Relaxed structures: Fm-3m ZrN(100) on Cmcm YGe(010)

8 cells of ZrN(100) on 5 of YGe(010), with [010] along [10-2]; the film is strained by +4.4% and −3.8% in the plane and +0.1% along its normal. The learned potential PET-MAD placed the film on the substrate, for up to three pairs of terminations. DFT then relaxed up to 6 Å on each side of the interface, with the rest of the substrate held and the rest of the film rigid, and the same atoms of each slab alone.

The interface (30 Ge, 48 N, 30 Y and 48 Zr atoms), relaxed in r2SCAN+rVV10:
156
Lattice="-7.8845 4.2763 0 -3.9422 -8.5527 0 0 0 43.2" pbc="T T F"
Ge -10.847 -4.278 7.473
Ge -6.905 -4.278 7.473
Ge -2.963 -4.278 7.473
Ge -6.905 -0.001 7.473
Ge -2.963 -0.001 7.473
Y -4.934 -6.415 7.702
Y -8.877 -2.139 7.702
Y -4.934 -2.139 7.702
Y -0.992 -2.139 7.702
Y -4.934 2.137 7.702
Y -10.842 -4.278 10.293
Y -6.9 -4.279 10.293
Y -2.958 -4.279 10.293
Y -6.9 -0.002 10.293
Y -2.958 -0.002 10.293
Ge -4.928 -6.415 10.912
Ge -8.871 -2.138 10.912
Ge -4.928 -2.138 10.912
Ge -0.986 -2.138 10.912
Ge -4.928 2.138 10.912
Ge -6.899 -6.414 12.683
Ge -2.957 -6.415 12.683
Ge -6.899 -2.138 12.683
Ge -2.957 -2.138 12.683
Ge -6.899 2.138 12.683
Y -8.87 -4.276 13.258
Y -4.928 -4.276 13.258
Y -8.87 0 13.258
Y -4.928 0 13.258
Y -0.986 0 13.258
Y -6.899 -6.414 15.642
Y -2.957 -6.415 15.642
Y -6.899 -2.138 15.642
Y -2.957 -2.138 15.642
Y -6.899 2.138 15.642
Ge -8.87 -4.276 16.217
Ge -4.928 -4.276 16.217
Ge -8.87 0 16.217
Ge -4.928 0 16.217
Ge -0.986 0 16.217
Ge -10.858 -4.273 18.029
Ge -6.884 -4.276 18.028
Ge -2.952 -4.286 18.033
Ge -2.963 0.013 18.032
Ge -6.899 0.001 18.068
Y -4.928 -6.413 18.587
Y -8.863 -2.152 18.593
Y -4.923 -2.128 18.611
Y -0.992 -2.146 18.61
Y -4.938 2.155 18.594
Y -2.863 -4.466 21.035
Y -11.004 -4.326 21.033
Y -6.744 -4.218 21.031
Y -3.056 0.195 21.029
Ge -8.819 -2.305 21.433
Y -6.904 0.006 21.368
Ge -4.985 2.314 21.436
Ge -4.721 -2.119 21.494
Ge -1.202 -2.149 21.489
Ge -4.934 -6.41 21.883
Zr -4.064 -4.26 24.143
Zr -7.896 -2.163 24.072
Zr -4.88 -1.06 24.113
N -6.908 0.01 24.055
Zr -1.869 0.007 24.148
Zr -8.936 1.084 24.111
Zr -5.921 2.184 24.074
Zr -6.947 -5.461 24.155
Zr -10.813 -3.07 24.155
N -9.921 -0.958 24.24
N -3.896 0.98 24.244
N -8.88 -4.266 24.331
N -6.014 -3.282 24.26
N -7.803 3.303 24.26
N -4.937 -6.403 24.424
N -2.966 -2.126 24.35
N -6.919 -5.358 26.428
N -3.966 -4.258 26.418
N -10.84 -3.172 26.428
N -7.905 -2.112 26.4
N -4.949 -1.075 26.415
Zr -6.909 0.011 26.441
N -1.967 0.004 26.42
N -8.869 1.097 26.415
N -5.913 2.134 26.401
Zr -4.937 -6.402 26.539
Zr -8.88 -4.265 26.496
Zr -5.957 -3.196 26.491
Zr -2.967 -2.128 26.497
Zr -9.852 -1.018 26.489
Zr -3.965 1.041 26.49
Zr -7.86 3.217 26.492
N -4.938 -6.403 28.781
Zr -6.909 -5.334 28.781
N -8.88 -4.265 28.781
Zr -3.952 -4.265 28.781
Zr -10.851 -3.196 28.781
N -5.923 -3.196 28.781
Zr -7.894 -2.127 28.781
N -2.966 -2.127 28.781
N -9.865 -1.058 28.781
Zr -4.938 -1.058 28.781
N -6.909 0.011 28.781
Zr -1.981 0.011 28.781
Zr -8.88 1.081 28.781
N -3.952 1.081 28.781
Zr -5.923 2.15 28.781
N -7.894 3.219 28.781
Zr -4.938 -6.403 31.074
N -6.909 -5.334 31.074
Zr -8.88 -4.265 31.074
N -3.952 -4.265 31.074
N -10.851 -3.196 31.074
Zr -5.923 -3.196 31.074
N -7.894 -2.127 31.074
Zr -2.966 -2.127 31.074
Zr -9.865 -1.058 31.074
N -4.938 -1.058 31.074
Zr -6.909 0.011 31.074
N -1.981 0.011 31.074
N -8.88 1.081 31.074
Zr -3.952 1.081 31.074
N -5.923 2.15 31.074
Zr -7.894 3.219 31.074
Zr -6.909 -5.335 33.347
Zr -3.953 -4.266 33.347
Zr -10.851 -3.197 33.347
Zr -7.895 -2.127 33.347
Zr -4.938 -1.058 33.347
Zr -1.981 0.011 33.347
Zr -8.88 1.08 33.347
Zr -5.924 2.149 33.347
N -4.936 -6.404 33.38
N -8.879 -4.266 33.38
N -5.922 -3.196 33.38
N -2.965 -2.127 33.38
N -9.864 -1.058 33.38
N -6.908 0.011 33.38
N -3.951 1.08 33.38
N -7.893 3.218 33.38
Zr -4.937 -6.403 35.531
Zr -8.879 -4.264 35.531
Zr -5.922 -3.195 35.531
Zr -2.966 -2.126 35.531
Zr -9.864 -1.057 35.531
Zr -6.908 0.012 35.531
Zr -3.951 1.081 35.531
Zr -7.893 3.219 35.531
N -6.906 -5.333 35.723
N -3.949 -4.264 35.723
N -10.848 -3.195 35.723
N -7.891 -2.126 35.723
N -4.935 -1.057 35.723
N -1.978 0.013 35.723
N -8.877 1.082 35.723
N -5.92 2.151 35.723

The strained slab of Fm-3m ZrN(100) alone (48 N and 48 Zr atoms), relaxed in r2SCAN+rVV10:
96
Lattice="-7.8845 4.2763 0 -3.9422 -8.5527 0 0 0 25.6" pbc="T T F"
N -4.941 -6.397 7.043
N -8.883 -4.259 7.043
N -5.927 -3.19 7.043
N -2.97 -2.121 7.043
N -9.869 -1.052 7.043
N -6.912 0.017 7.043
N -3.955 1.086 7.043
N -7.898 3.225 7.043
Zr -6.912 -5.328 7.198
Zr -3.956 -4.259 7.198
Zr -10.854 -3.19 7.198
Zr -7.898 -2.121 7.198
Zr -4.941 -1.052 7.198
Zr -1.984 0.018 7.198
Zr -8.883 1.086 7.198
Zr -5.927 2.156 7.198
N -6.912 -5.328 9.342
N -3.956 -4.259 9.342
N -10.854 -3.19 9.342
N -7.898 -2.121 9.342
N -4.941 -1.052 9.342
N -1.985 0.018 9.342
N -8.883 1.086 9.342
N -5.927 2.156 9.342
Zr -4.941 -6.397 9.405
Zr -8.884 -4.259 9.405
Zr -5.927 -3.19 9.405
Zr -2.97 -2.121 9.405
Zr -9.869 -1.052 9.405
Zr -6.912 0.018 9.405
Zr -3.956 1.086 9.405
Zr -7.898 3.224 9.405
N -4.941 -6.397 11.654
Zr -6.912 -5.328 11.654
N -8.884 -4.259 11.654
Zr -3.956 -4.259 11.654
Zr -10.855 -3.19 11.654
N -5.927 -3.19 11.654
Zr -7.898 -2.121 11.654
N -2.97 -2.121 11.654
N -9.869 -1.052 11.654
Zr -4.941 -1.052 11.654
N -6.912 0.017 11.654
Zr -1.985 0.017 11.654
Zr -8.884 1.087 11.654
N -3.956 1.087 11.654
Zr -5.927 2.156 11.654
N -7.898 3.225 11.654
Zr -4.941 -6.397 13.947
N -6.912 -5.328 13.947
Zr -8.884 -4.259 13.947
N -3.956 -4.259 13.947
N -10.855 -3.19 13.947
Zr -5.927 -3.19 13.947
N -7.898 -2.121 13.947
Zr -2.97 -2.121 13.947
Zr -9.869 -1.052 13.947
N -4.941 -1.052 13.947
Zr -6.912 0.017 13.947
N -1.985 0.017 13.947
N -8.884 1.087 13.947
Zr -3.956 1.087 13.947
N -5.927 2.156 13.947
Zr -7.898 3.225 13.947
Zr -6.913 -5.329 16.22
Zr -3.956 -4.26 16.22
Zr -10.855 -3.191 16.22
Zr -7.898 -2.121 16.22
Zr -4.942 -1.052 16.22
Zr -1.985 0.017 16.22
Zr -8.884 1.086 16.22
Zr -5.927 2.155 16.22
N -4.94 -6.398 16.252
N -8.883 -4.26 16.252
N -5.926 -3.19 16.252
N -2.969 -2.121 16.252
N -9.868 -1.052 16.252
N -6.911 0.017 16.252
N -3.955 1.086 16.252
N -7.897 3.224 16.252
Zr -4.941 -6.397 18.404
Zr -8.883 -4.258 18.404
Zr -5.926 -3.189 18.404
Zr -2.969 -2.12 18.404
Zr -9.868 -1.051 18.404
Zr -6.912 0.018 18.404
Zr -3.955 1.087 18.404
Zr -7.897 3.225 18.404
N -6.91 -5.327 18.596
N -3.953 -4.258 18.596
N -10.852 -3.189 18.596
N -7.895 -2.12 18.596
N -4.938 -1.051 18.596
N -1.982 0.019 18.596
N -8.881 1.088 18.596
N -5.924 2.157 18.596

The interface (30 Ge, 48 N, 30 Y and 48 Zr atoms), relaxed in r2SCAN+rVV10:
156
Lattice="-7.8845 4.2763 0 -3.9422 -8.5527 0 0 0 40.96" pbc="T T F"
Y -10.849 -4.271 6.642
Y -6.907 -4.271 6.642
Y -2.965 -4.271 6.642
Y -6.907 0.006 6.642
Y -2.965 0.006 6.642
Ge -4.935 -6.41 7.08
Ge -8.877 -2.134 7.08
Ge -4.935 -2.134 7.08
Ge -0.993 -2.134 7.08
Ge -4.935 2.143 7.08
Ge -6.904 -6.413 8.933
Ge -2.961 -6.413 8.933
Ge -6.904 -2.136 8.933
Ge -2.961 -2.136 8.933
Ge -6.904 2.14 8.933
Y -8.873 -4.276 9.517
Y -4.931 -4.276 9.517
Y -8.873 0.001 9.517
Y -4.931 0.001 9.517
Y -0.989 0.001 9.517
Y -6.899 -6.414 11.894
Y -2.957 -6.415 11.894
Y -6.899 -2.138 11.894
Y -2.957 -2.138 11.894
Y -6.899 2.138 11.894
Ge -8.87 -4.276 12.469
Ge -4.928 -4.276 12.469
Ge -8.87 0 12.469
Ge -4.928 0 12.469
Ge -0.986 0 12.469
Ge -10.841 -4.276 14.277
Ge -6.899 -4.276 14.277
Ge -2.957 -4.276 14.277
Ge -6.899 0 14.277
Ge -2.957 0 14.277
Y -4.928 -6.414 14.852
Y -8.87 -2.138 14.852
Y -4.928 -2.138 14.852
Y -0.986 -2.138 14.852
Y -4.928 2.138 14.852
Y -10.783 -4.302 17.216
Y -6.909 -4.343 17.221
Y -2.948 -4.211 17.221
Y -6.958 0.026 17.215
Y -2.957 0 17.245
Ge -4.864 -6.412 17.772
Ge -8.87 -2.138 17.836
Ge -4.994 -2.141 17.772
Ge -4.968 2.079 17.857
Ge -8.831 2.197 17.858
Ge -6.781 -6.524 19.629
Ge -10.697 -2.145 19.64
Ge -7.044 -2.131 19.639
Ge -3.076 -2.03 19.629
Y -4.928 -4.277 20.15
Y -5.105 -0.101 20.123
Y -0.809 0.099 20.125
Y -8.656 -4.521 20.162
Y -9.085 0.246 20.164
Ge -6.897 2.137 20.916
N -4.925 -4.279 22.627
Zr -5.994 -6.414 22.661
Zr -2.965 -5.452 22.729
Zr -6.885 -3.106 22.73
Zr -3.856 -2.143 22.659
N -4.027 -7.546 22.768
N -7.944 -5.231 22.754
N -1.905 -3.328 22.753
N -8.867 -2.142 22.839
N -5.823 -1.012 22.767
N -2.953 -0.003 22.79
Zr -9.955 -4.274 22.916
Zr -1.018 -1.179 22.907
Zr -7.779 -0.008 22.915
Zr -4.889 1.173 22.906
N -6.896 2.135 23.028
N -5.924 -6.409 24.992
N -2.962 -5.376 25.009
Zr -4.924 -4.279 24.992
N -6.886 -3.183 25.009
N -3.924 -2.15 24.992
Zr -3.991 -7.455 25.09
Zr -7.832 -5.282 25.069
N -9.861 -4.276 25.077
Zr -2.016 -3.277 25.068
Zr -8.866 -2.141 25.106
Zr -5.857 -1.104 25.09
N -0.988 -1.095 25.079
N -7.871 -0.007 25.076
Zr -2.953 -0.003 25.102
N -4.917 1.089 25.079
Zr -6.895 2.135 25.177
N -3.937 -7.487 27.369
Zr -5.909 -6.418 27.369
N -7.88 -5.349 27.369
Zr -2.952 -5.349 27.369
Zr -9.851 -4.28 27.369
N -4.923 -4.28 27.369
Zr -6.894 -3.211 27.369
N -1.966 -3.211 27.369
N -8.865 -2.142 27.369
Zr -3.937 -2.142 27.369
N -5.909 -1.073 27.369
Zr -0.981 -1.073 27.369
Zr -7.88 -0.003 27.369
N -2.952 -0.004 27.369
Zr -4.923 1.066 27.369
N -6.894 2.135 27.369
Zr -3.937 -7.487 29.661
N -5.909 -6.418 29.661
Zr -7.88 -5.349 29.661
N -2.952 -5.349 29.661
N -9.851 -4.28 29.661
Zr -4.923 -4.28 29.661
N -6.894 -3.211 29.661
Zr -1.966 -3.211 29.661
Zr -8.865 -2.142 29.661
N -3.937 -2.142 29.661
Zr -5.909 -1.073 29.661
N -0.981 -1.073 29.661
N -7.88 -0.003 29.661
Zr -2.952 -0.004 29.661
N -4.923 1.066 29.661
Zr -6.894 2.135 29.661
Zr -5.909 -6.419 31.935
Zr -2.952 -5.35 31.935
Zr -9.851 -4.281 31.935
Zr -6.895 -3.212 31.935
Zr -3.938 -2.142 31.935
Zr -0.981 -1.073 31.935
Zr -7.88 -0.004 31.935
Zr -4.923 1.065 31.935
N -3.936 -7.488 31.967
N -7.878 -5.35 31.967
N -4.922 -4.28 31.967
N -1.965 -3.211 31.967
N -8.864 -2.142 31.967
N -5.907 -1.073 31.967
N -2.951 -0.004 31.967
N -6.893 2.134 31.967
Zr -3.937 -7.487 34.118
Zr -7.879 -5.349 34.118
Zr -4.922 -4.279 34.118
Zr -1.965 -3.21 34.118
Zr -8.864 -2.141 34.118
Zr -5.908 -1.072 34.118
Zr -2.951 -0.003 34.118
Zr -6.893 2.135 34.118
N -5.906 -6.417 34.31
N -2.949 -5.348 34.31
N -9.848 -4.279 34.31
N -6.891 -3.21 34.31
N -3.934 -2.141 34.31
N -0.978 -1.072 34.31
N -7.877 -0.002 34.31
N -4.92 1.067 34.31
